Relaxed structures from a DFT study of CH2C(O)CHNC adsorbed on Cu(111)

They can include metastable forms and reference structures, such as a clean host or a free molecule. Learned potentials proposed many of the starting structures, and made any amorphous part.

A slab (C4Cu64H3NO), relaxed in rev-vdW-DF2 with the first 32 atoms held:
73
Lattice="10.2041 0 0 -5.102 8.837 0 0 0 22.5" pbc="T T F"
Cu 1.276 0.736 6
Cu 3.826 0.736 6
Cu 6.378 0.736 6
Cu 8.929 0.736 6
Cu 0 2.946 6
Cu 2.551 2.946 6
Cu 5.102 2.946 6
Cu 7.653 2.946 6
Cu -1.276 5.155 6
Cu 1.275 5.155 6
Cu 3.826 5.155 6
Cu 6.378 5.155 6
Cu -2.551 7.364 6
Cu 0 7.364 6
Cu 2.551 7.364 6
Cu 5.102 7.364 6
Cu 0 0 8.083
Cu 2.551 0 8.083
Cu 5.102 0 8.083
Cu 7.653 0 8.083
Cu -1.276 2.209 8.083
Cu 1.275 2.209 8.083
Cu 3.826 2.209 8.083
Cu 6.378 2.209 8.083
Cu -2.551 4.418 8.083
Cu 0 4.418 8.083
Cu 2.551 4.418 8.083
Cu 5.102 4.418 8.083
Cu -3.827 6.628 8.083
Cu -1.276 6.628 8.083
Cu 1.276 6.628 8.083
Cu 3.826 6.628 8.083
Cu 2.52 1.479 10.133
Cu 5.084 1.489 10.145
Cu 3.809 3.704 10.128
Cu -2.58 5.903 10.136
Cu 5.069 5.913 10.137
Cu -3.871 8.114 10.123
Cu -1.294 8.116 10.139
Cu 1.263 8.118 10.139
Cu -0.027 1.498 10.151
Cu 7.629 1.516 10.184
Cu -1.295 3.69 10.177
Cu 1.253 3.704 10.153
Cu 6.375 3.697 10.164
Cu -0.036 5.889 10.19
Cu 2.496 5.914 10.188
Cu 3.76 8.099 10.183
Cu 1.267 0.722 12.191
Cu 8.904 0.745 12.188
Cu 3.803 0.763 12.2
Cu 6.357 0.804 12.195
Cu 0.024 2.869 12.206
Cu 2.592 2.928 12.152
Cu 5.081 2.965 12.201
Cu -1.44 5.204 12.219
Cu 3.818 5.156 12.188
Cu 6.288 5.2 12.199
Cu -2.602 7.41 12.176
Cu -0.043 7.436 12.162
Cu 5.066 7.389 12.211
Cu 1.288 5.152 12.26
Cu 7.627 3.02 12.357
Cu 2.54 7.403 12.388
O 0.377 4.07 13.809
C 1.301 6.922 13.757
C -1.971 3.908 14.27
C -0.711 4.63 14.336
H 8.331 2.838 14.52
N 0.469 6.677 14.614
H 7.4 4.386 14.794
C -0.598 5.911 14.927
H -1.364 6.324 15.579

A slab (C4Cu64H3NO), relaxed in rev-vdW-DF2 with the first 32 atoms held:
73
Lattice="10.2041 0 0 -5.102 8.837 0 0 0 22.5" pbc="T T F"
Cu 1.276 0.736 6
Cu 3.826 0.736 6
Cu 6.378 0.736 6
Cu 8.929 0.736 6
Cu 0 2.946 6
Cu 2.551 2.946 6
Cu 5.102 2.946 6
Cu 7.653 2.946 6
Cu -1.276 5.155 6
Cu 1.275 5.155 6
Cu 3.826 5.155 6
Cu 6.378 5.155 6
Cu -2.551 7.364 6
Cu 0 7.364 6
Cu 2.551 7.364 6
Cu 5.102 7.364 6
Cu 0 0 8.083
Cu 2.551 0 8.083
Cu 5.102 0 8.083
Cu 7.653 0 8.083
Cu -1.276 2.209 8.083
Cu 1.275 2.209 8.083
Cu 3.826 2.209 8.083
Cu 6.378 2.209 8.083
Cu -2.551 4.418 8.083
Cu 0 4.418 8.083
Cu 2.551 4.418 8.083
Cu 5.102 4.418 8.083
Cu -3.827 6.628 8.083
Cu -1.276 6.628 8.083
Cu 1.276 6.628 8.083
Cu 3.826 6.628 8.083
Cu -0.013 1.49 10.139
Cu 5.058 1.486 10.123
Cu 7.635 1.489 10.14
Cu -1.294 3.698 10.145
Cu 6.346 3.688 10.133
Cu -2.568 5.913 10.128
Cu -1.308 8.123 10.137
Cu 1.247 8.112 10.136
Cu 2.484 1.472 10.183
Cu 1.252 3.725 10.184
Cu 3.8 3.708 10.151
Cu -0.002 5.907 10.164
Cu 2.532 5.9 10.177
Cu 5.08 5.913 10.153
Cu -3.882 8.124 10.188
Cu 3.79 8.099 10.191
Cu 3.791 0.762 12.211
Cu 6.327 0.782 12.176
Cu 8.886 0.808 12.163
Cu 5.093 2.932 12.191
Cu -0.021 3.014 12.195
Cu 2.527 2.955 12.188
Cu 7.629 2.972 12.2
Cu 3.851 5.079 12.206
Cu 6.419 5.137 12.152
Cu -1.296 5.175 12.201
Cu -2.56 7.366 12.188
Cu -0.09 7.41 12.199
Cu 2.386 7.412 12.222
Cu 5.114 7.362 12.259
Cu 1.265 0.776 12.387
Cu 1.249 5.228 12.353
C 0.025 0.301 13.757
O 4.208 6.28 13.809
C 1.859 6.125 14.269
C 3.122 6.842 14.34
H 1.951 5.052 14.509
N 9.403 0.051 14.619
H 1.027 6.604 14.794
C 3.239 8.119 14.937
H 2.476 8.527 15.596

A slab (C4Cu64H3NO), relaxed in rev-vdW-DF2 with the first 32 atoms held:
73
Lattice="10.2041 0 0 -5.102 8.837 0 0 0 22.5" pbc="T T F"
Cu 1.276 0.736 6
Cu 3.826 0.736 6
Cu 6.378 0.736 6
Cu 8.929 0.736 6
Cu 0 2.946 6
Cu 2.551 2.946 6
Cu 5.102 2.946 6
Cu 7.653 2.946 6
Cu -1.276 5.155 6
Cu 1.275 5.155 6
Cu 3.826 5.155 6
Cu 6.378 5.155 6
Cu -2.551 7.364 6
Cu 0 7.364 6
Cu 2.551 7.364 6
Cu 5.102 7.364 6
Cu 0 0 8.083
Cu 2.551 0 8.083
Cu 5.102 0 8.083
Cu 7.653 0 8.083
Cu -1.276 2.209 8.083
Cu 1.275 2.209 8.083
Cu 3.826 2.209 8.083
Cu 6.378 2.209 8.083
Cu -2.551 4.418 8.083
Cu 0 4.418 8.083
Cu 2.551 4.418 8.083
Cu 5.102 4.418 8.083
Cu -3.827 6.628 8.083
Cu -1.276 6.628 8.083
Cu 1.276 6.628 8.083
Cu 3.826 6.628 8.083
Cu 7.621 1.498 10.137
Cu 1.246 3.698 10.139
Cu 2.526 5.915 10.142
Cu -3.844 8.115 10.143
Cu -1.297 8.133 10.144
Cu 1.255 8.123 10.133
Cu 3.803 8.121 10.131
Cu -0.007 1.479 10.156
Cu 2.53 1.487 10.155
Cu 5.046 1.483 10.195
Cu -1.309 3.715 10.162
Cu 3.797 3.695 10.151
Cu 6.347 3.709 10.161
Cu -2.601 5.885 10.182
Cu -0.047 5.911 10.159
Cu 5.096 5.883 10.177
Cu -2.555 7.393 12.12
Cu 6.353 0.768 12.213
Cu 8.889 0.76 12.199
Cu 7.607 2.94 12.188
Cu -0.029 2.958 12.194
Cu 2.502 3.012 12.197
Cu 5.039 2.962 12.202
Cu -1.288 5.116 12.242
Cu 1.251 5.186 12.192
Cu 3.753 5.188 12.209
Cu 0.033 7.43 12.165
Cu 2.528 7.396 12.207
Cu 5.04 7.379 12.156
Cu 1.226 0.776 12.254
Cu 3.808 0.807 12.386
Cu 6.244 5.1 12.403
C 2.525 0.216 13.719
O -1.798 6.272 13.808
C 6.61 4.854 14.492
C -2.909 6.114 14.52
H 7.251 3.968 14.581
N -3.016 8.459 14.696
H 5.689 4.784 15.079
C -3.403 7.277 15.181
H -4.122 7.239 15.995

A slab (C4Cu64H3NO), relaxed in rev-vdW-DF2 with the first 32 atoms held:
73
Lattice="10.2041 0 0 -5.102 8.837 0 0 0 22.5" pbc="T T F"
Cu 1.276 0.736 6
Cu 3.826 0.736 6
Cu 6.378 0.736 6
Cu 8.929 0.736 6
Cu 0 2.946 6
Cu 2.551 2.946 6
Cu 5.102 2.946 6
Cu 7.653 2.946 6
Cu -1.276 5.155 6
Cu 1.275 5.155 6
Cu 3.826 5.155 6
Cu 6.378 5.155 6
Cu -2.551 7.364 6
Cu 0 7.364 6
Cu 2.551 7.364 6
Cu 5.102 7.364 6
Cu 0 0 8.083
Cu 2.551 0 8.083
Cu 5.102 0 8.083
Cu 7.653 0 8.083
Cu -1.276 2.209 8.083
Cu 1.275 2.209 8.083
Cu 3.826 2.209 8.083
Cu 6.378 2.209 8.083
Cu -2.551 4.418 8.083
Cu 0 4.418 8.083
Cu 2.551 4.418 8.083
Cu 5.102 4.418 8.083
Cu -3.827 6.628 8.083
Cu -1.276 6.628 8.083
Cu 1.276 6.628 8.083
Cu 3.826 6.628 8.083
Cu -0.029 1.487 10.133
Cu 2.526 1.493 10.142
Cu 7.619 1.494 10.142
Cu -1.311 3.691 10.143
Cu 1.257 3.715 10.146
Cu -2.598 5.909 10.128
Cu -0.003 5.911 10.13
Cu -3.863 8.112 10.134
Cu -1.302 8.117 10.137
Cu 1.252 8.124 10.137
Cu 3.792 8.098 10.13
Cu 5.078 1.52 10.189
Cu 3.829 3.691 10.187
Cu 6.349 3.71 10.238
Cu 2.489 5.884 10.199
Cu 5.081 5.891 10.16
Cu 0.036 2.907 12.144
Cu -1.301 5.264 12.078
Cu 1.247 0.742 12.2
Cu 3.782 0.745 12.203
Cu 6.349 0.722 12.193
Cu 8.905 0.707 12.175
Cu 2.533 2.944 12.197
Cu 7.675 2.872 12.22
Cu 3.751 5.179 12.203
Cu -2.586 7.435 12.183
Cu -0.025 7.424 12.181
Cu 2.503 7.364 12.209
Cu 5.048 7.397 12.193
Cu 6.366 5.279 12.284
Cu 5.042 2.933 12.376
Cu 1.197 5.162 12.472
C -0.135 4.498 13.755
O 5.576 3.189 14.312
C 7.936 3.265 14.305
N -1.083 3.999 14.321
C 6.629 3.947 14.358
C 6.528 5.378 14.361
H 5.565 5.76 14.714
H -2.807 5.945 14.705
H 7.982 2.32 14.855

A slab (C4Cu64H3NO), relaxed in rev-vdW-DF2 with the first 32 atoms held:
73
Lattice="10.2041 0 0 -5.102 8.837 0 0 0 22.5" pbc="T T F"
Cu 1.276 0.736 6
Cu 3.826 0.736 6
Cu 6.378 0.736 6
Cu 8.929 0.736 6
Cu 0 2.946 6
Cu 2.551 2.946 6
Cu 5.102 2.946 6
Cu 7.653 2.946 6
Cu -1.276 5.155 6
Cu 1.275 5.155 6
Cu 3.826 5.155 6
Cu 6.378 5.155 6
Cu -2.551 7.364 6
Cu 0 7.364 6
Cu 2.551 7.364 6
Cu 5.102 7.364 6
Cu 0 0 8.083
Cu 2.551 0 8.083
Cu 5.102 0 8.083
Cu 7.653 0 8.083
Cu -1.276 2.209 8.083
Cu 1.275 2.209 8.083
Cu 3.826 2.209 8.083
Cu 6.378 2.209 8.083
Cu -2.551 4.418 8.083
Cu 0 4.418 8.083
Cu 2.551 4.418 8.083
Cu 5.102 4.418 8.083
Cu -3.827 6.628 8.083
Cu -1.276 6.628 8.083
Cu 1.276 6.628 8.083
Cu 3.826 6.628 8.083
Cu -0.028 1.488 10.122
Cu 2.515 1.51 10.132
Cu -1.3 3.704 10.141
Cu 3.801 3.696 10.141
Cu 6.356 3.691 10.139
Cu 5.075 5.904 10.138
Cu -1.33 8.131 10.123
Cu 1.246 8.118 10.132
Cu 3.805 8.117 10.125
Cu 5.107 1.465 10.188
Cu 7.617 1.473 10.176
Cu 1.241 3.729 10.17
Cu -2.557 5.907 10.188
Cu -0.043 5.9 10.22
Cu 2.496 5.908 10.18
Cu -3.834 8.107 10.171
Cu -0.089 7.531 12.095
Cu 1.247 0.767 12.202
Cu 8.945 0.764 12.189
Cu 3.753 0.854 12.168
Cu -0.01 2.914 12.173
Cu 7.598 2.929 12.192
Cu 2.514 2.993 12.213
Cu 5.068 2.974 12.212
Cu 3.805 5.168 12.196
Cu 6.315 5.157 12.183
Cu 2.594 7.413 12.159
Cu 5.088 7.377 12.197
Cu -1.355 5.02 12.284
Cu 1.231 5.163 12.345
Cu -2.62 7.395 12.283
Cu 6.384 0.776 12.407
C 1.372 8.237 13.753
O -1.252 7.211 13.896
C -0.753 6.048 14.252
C -1.58 4.902 14.398
C 0.717 5.952 14.386
N 1.362 7.178 14.353
H -2.626 5.086 14.651
H -1.139 4.003 14.835
H 1.12 5.22 15.088
